Relaxed surfaces of Sr2MnTiO6 (Fm-3m)

Miller indices refer to the conventional cell with roughly a = 7.7 Å. A slab's termination, or an adsorbate's site, needn't be the most stable one. Unless it was free, the lattice is the bulk crystal's, which may come from another functional.

A (100) slab with Mn2 beyond the crystal's formula (Mn8O36Sr12Ti6), relaxed in r2SCAN:
62
Lattice="7.6921 0 0 0 7.6921 0 0 0 26.9382" pbc="T T F"
Mn 3.846 0 7.573
O 3.846 1.898 7.611
Mn 0 3.846 7.575
O 1.903 3.846 7.602
O 5.789 3.846 7.602
O 3.846 5.794 7.611
Ti 3.846 3.846 7.752
O 0 0 9.607
O 3.846 0 9.61
O 0 3.846 9.603
O 3.846 3.846 9.611
Sr 1.938 1.958 9.66
Sr 5.754 1.958 9.66
Sr 1.938 5.734 9.66
Sr 5.754 5.734 9.66
Mn 0 0 11.456
O 1.903 0 11.526
Ti 3.846 0 11.507
O 5.789 0 11.526
O 0 1.898 11.52
O 3.846 1.959 11.535
O 1.964 3.846 11.528
O 5.728 3.846 11.528
O 3.846 5.733 11.535
O 0 5.794 11.52
Ti 0 3.846 11.558
Mn 3.846 3.846 11.586
O 3.846 3.846 13.424
O 0 0 13.451
O 3.846 0 13.514
Sr 1.898 1.923 13.469
Sr 5.794 1.923 13.469
O 0 3.846 13.488
Sr 1.898 5.769 13.469
Sr 5.794 5.769 13.469
Ti 0 0 15.38
O 1.964 0 15.41
Mn 3.846 0 15.352
O 5.728 0 15.41
O 0 1.948 15.418
O 3.846 1.887 15.403
O 1.903 3.846 15.412
Ti 3.846 3.846 15.431
O 5.789 3.846 15.412
O 0 5.744 15.418
O 3.846 5.805 15.403
Mn 0 3.846 15.482
O 0 0 17.335
O 3.846 0 17.327
Sr 1.938 1.888 17.278
Sr 5.754 1.888 17.278
O 0 3.846 17.331
O 3.846 3.846 17.328
Sr 1.938 5.805 17.278
Sr 5.754 5.805 17.278
Ti 3.846 0 19.186
O 1.903 0 19.335
O 5.789 0 19.335
O 3.846 1.948 19.326
O 3.846 5.744 19.326
Mn 0 0 19.363
Mn 3.846 3.846 19.365

A (100) slab with Mn4Sr2O2 beyond the crystal's formula (Mn10O38Sr14Ti6, net moment 14 μB), relaxed in r2SCAN:
68
Lattice="5.4391 0 0 0 10.8783 0 0 0 30.7842" pbc="T T F"
O 0 5.87 9.111
O 0 10.448 9.111
Mn 0 1.429 9.254
Mn 0 4.01 9.254
Sr 2.72 5.764 9.531
Sr 2.72 10.554 9.531
O 2.72 8.159 9.606
Sr 0 8.159 9.69
O 1.319 1.263 10.85
O 4.12 1.263 10.85
O 1.319 4.176 10.85
O 4.12 4.176 10.85
Mn 2.72 2.72 11.271
Ti 0 5.474 11.45
O 1.384 6.828 11.508
O 4.056 6.828 11.508
Mn 2.72 8.159 11.501
O 1.384 9.49 11.508
O 4.056 9.49 11.508
Ti 0 10.843 11.45
O 0 0.244 13.227
O 0 5.195 13.227
O 2.72 2.72 13.396
O 2.72 8.159 13.414
Sr 0 2.72 13.518
Sr 2.72 5.477 13.479
Sr 0 8.159 13.461
Sr 2.72 10.84 13.479
O 1.347 6.784 15.341
O 4.092 6.784 15.341
O 1.347 9.534 15.341
O 4.092 9.534 15.341
Mn 0 0 15.392
O 1.347 1.345 15.443
O 4.092 1.345 15.443
Ti 2.72 2.72 15.372
O 1.347 4.095 15.443
O 4.092 4.095 15.443
Mn 0 5.439 15.392
Ti 2.72 8.159 15.412
Sr 2.72 0.038 17.305
Sr 0 2.72 17.323
Sr 2.72 5.401 17.305
Sr 0 8.159 17.266
O 2.72 2.72 17.37
O 2.72 8.159 17.388
O 0 5.683 17.557
O 0 10.634 17.557
Ti 0 0.035 19.334
O 1.384 1.389 19.276
O 4.056 1.389 19.276
Mn 2.72 2.72 19.284
O 1.384 4.051 19.276
O 4.056 4.051 19.276
Ti 0 5.404 19.334
Mn 2.72 8.159 19.513
O 1.319 6.702 19.935
O 4.12 6.702 19.935
O 1.319 9.615 19.935
O 4.12 9.615 19.935
Sr 0 2.72 21.094
O 2.72 2.72 21.178
Sr 2.72 0.325 21.253
Sr 2.72 5.114 21.253
Mn 0 6.868 21.53
Mn 0 9.449 21.53
O 0 0.431 21.673
O 0 5.008 21.673

A (100) slab with Mn2O2 beyond the crystal's formula (Mn8O38Sr12Ti6), relaxed in r2SCAN:
64
Lattice="5.4391 0 0 0 10.8783 0 0 0 26.9382" pbc="T T F"
O 2.531 1.274 7.433
O 4.323 3.733 7.597
O 1.535 4.206 7.623
O 3.884 6.378 7.635
O 0.926 6.993 7.595
Mn 2.63 7.74 7.595
Mn 2.76 2.893 7.701
Ti 5.427 5.388 7.79
O 2.742 8.369 9.509
Sr 2.708 0.077 9.639
Sr 0.026 2.644 9.637
O 2.727 2.709 9.603
O 0.002 5.333 9.636
Sr 5.421 8.189 9.644
Sr 2.726 5.354 9.688
O 5.422 10.827 9.67
O 1.36 6.775 11.43
O 1.36 1.314 11.52
O 4.118 1.353 11.526
O 4.112 6.805 11.451
Ti 2.717 8.19 11.475
Mn 5.435 10.87 11.487
Ti 2.726 2.7 11.6
O 1.322 4.084 11.572
O 4.092 4.119 11.577
Mn 0.004 5.439 11.562
O 1.321 9.507 11.578
O 4.074 9.545 11.601
O 0.013 5.529 13.426
O 0.004 0.036 13.463
Sr 0.005 2.724 13.471
O 2.716 2.684 13.476
Sr 2.723 5.444 13.476
O 2.706 8.069 13.512
Sr 5.435 8.154 13.462
Sr 2.715 10.874 13.468
Ti 5.433 0.02 15.338
O 4.085 4.054 15.337
O 1.359 1.407 15.419
O 4.041 1.367 15.412
O 1.399 4.092 15.36
Mn 2.716 8.16 15.376
O 1.398 9.515 15.367
O 4.067 9.48 15.361
Mn 2.724 2.728 15.451
Ti 0.002 5.409 15.464
O 1.359 6.824 15.508
O 4.047 6.793 15.487
O 5.432 0.012 17.335
Sr 2.694 0.076 17.301
Sr 0.012 2.643 17.3
O 2.737 2.772 17.269
Sr 2.738 5.41 17.295
Sr 5.433 8.245 17.251
O 2.718 8.265 17.302
O 5.417 5.229 17.429
Ti 2.732 8.211 19.148
Mn 5.399 10.706 19.237
Mn 0.09 5.859 19.344
O 1.795 6.605 19.344
O 4.275 7.221 19.304
O 1.185 9.393 19.315
O 3.836 9.866 19.342
O 0.188 1.447 19.506

A (100) slab with Sr2O2 beyond the crystal's formula (Mn3O20Sr8Ti3, net moment 3 μB), relaxed in r2SCAN:
34
Lattice="5.4391 0 0 0 5.4391 0 0 0 26.9942" pbc="T T F"
O 0 0 7.716
O 2.72 2.72 7.685
Sr 2.72 0 7.887
Sr 0 2.72 7.887
Mn 0 0 9.599
O 1.339 1.339 9.625
O 4.101 1.339 9.625
Ti 2.72 2.72 9.595
O 1.339 4.101 9.625
O 4.101 4.101 9.625
O 0 0 11.545
Sr 2.72 0 11.603
Sr 0 2.72 11.603
O 2.72 2.72 11.598
Ti 0 0 13.497
O 1.38 1.38 13.497
O 4.059 1.38 13.497
Mn 2.72 2.72 13.497
O 1.38 4.059 13.497
O 4.059 4.059 13.497
O 0 0 15.449
Sr 2.72 0 15.391
Sr 0 2.72 15.391
O 2.72 2.72 15.396
Mn 0 0 17.395
O 1.339 1.339 17.369
O 4.101 1.339 17.369
Ti 2.72 2.72 17.4
O 1.339 4.101 17.369
O 4.101 4.101 17.369
Sr 2.72 0 19.107
Sr 0 2.72 19.107
O 0 0 19.278
O 2.72 2.72 19.309

A (100) slab with Mn2Sr4O10 beyond the crystal's formula (Mn6O34Sr12Ti4), relaxed in r2SCAN:
56
Lattice="7.6921 0 0 0 7.6921 0 0 0 26.9382" pbc="T T F"
O 2.455 6.959 7.331
O 5.237 6.959 7.331
O 3.846 1.554 7.78
Mn 3.846 7.597 7.811
O 3.846 7.363 9.501
O 0 0.05 9.636
Sr 1.905 1.97 9.638
Sr 5.788 1.97 9.638
O 0 3.816 9.577
O 3.846 4.023 9.649
Sr 1.853 5.754 9.661
Sr 5.839 5.754 9.661
O 3.846 1.927 11.302
Mn 3.846 3.863 11.432
Mn 0 0.011 11.464
O 1.918 0.008 11.478
O 5.775 0.008 11.478
Ti 0 3.84 11.475
O 1.956 3.842 11.517
O 5.736 3.842 11.517
O 0 5.802 11.485
O 0 1.899 11.55
Ti 3.846 0.01 11.679
O 3.846 5.751 11.686
O 0 7.665 13.437
O 3.846 0.181 13.48
Sr 1.843 1.924 13.467
Sr 5.85 1.924 13.467
O 3.846 3.667 13.455
O 0 3.874 13.498
Sr 1.849 5.77 13.467
Sr 5.843 5.77 13.467
O 3.846 5.789 15.248
Ti 3.846 3.837 15.256
O 1.956 0.006 15.417
O 5.736 0.006 15.417
O 0 1.948 15.384
O 0 5.738 15.449
Ti 0 0.007 15.458
Mn 0 3.836 15.47
O 1.917 3.84 15.457
O 5.775 3.84 15.457
Mn 3.846 7.677 15.502
O 3.846 1.92 15.633
Sr 1.904 1.877 17.296
Sr 5.788 1.877 17.296
O 0 3.797 17.298
Sr 1.852 5.786 17.272
Sr 5.84 5.786 17.272
O 3.846 7.516 17.285
O 0 0.032 17.357
O 3.846 4.177 17.432
Mn 3.846 3.943 19.122
O 3.846 2.293 19.154
O 2.455 4.581 19.602
O 5.237 4.581 19.602

A (100) slab with Mn2Sr4O12 beyond the crystal's formula (Mn6O36Sr12Ti4, net moment 0.1 μB), relaxed in r2SCAN:
58
Lattice="7.6921 0 0 0 7.6921 0 0 0 30.7282" pbc="T T F"
O 3.846 0.327 7.281
Mn 3.846 0.146 8.836
O 2.517 7.035 9.252
O 5.176 7.035 9.252
O 3.846 1.622 9.519
O 0 3.803 11.445
Sr 1.976 1.898 11.521
Sr 5.716 1.898 11.521
Sr 1.94 5.813 11.543
Sr 5.752 5.813 11.543
O 0 0.045 11.563
O 3.846 3.945 11.557
O 3.846 7.577 11.605
O 3.846 1.96 13.339
Ti 0 3.837 13.292
Mn 0 0.008 13.401
O 1.887 0.006 13.442
O 5.805 0.006 13.442
O 0 1.899 13.441
O 1.949 3.844 13.396
O 5.743 3.844 13.396
Mn 3.846 3.859 13.384
O 0 5.797 13.37
Ti 3.846 7.691 13.425
O 3.846 5.73 13.538
O 3.846 3.758 15.291
O 0 7.663 15.315
O 3.846 0.085 15.426
Sr 1.9 1.923 15.36
Sr 5.792 1.923 15.36
O 0 3.874 15.404
Sr 1.891 5.769 15.36
Sr 5.801 5.769 15.36
O 3.846 5.805 17.179
O 1.949 0 17.322
O 5.744 0 17.322
O 0 1.946 17.278
Mn 0 3.838 17.318
O 1.887 3.838 17.277
Ti 3.846 3.849 17.294
O 5.805 3.838 17.277
O 0 5.74 17.35
Mn 3.846 7.681 17.334
Ti 0 0.009 17.429
O 3.846 1.885 17.38
O 3.846 3.959 19.114
Sr 1.978 1.948 19.199
Sr 5.714 1.948 19.199
O 0 3.799 19.156
Sr 1.942 5.725 19.178
Sr 5.75 5.725 19.178
O 3.846 7.589 19.163
O 0 0.042 19.275
O 3.846 2.222 21.201
O 2.517 4.501 21.469
O 5.175 4.501 21.469
Mn 3.846 3.698 21.885
O 3.846 3.516 23.44
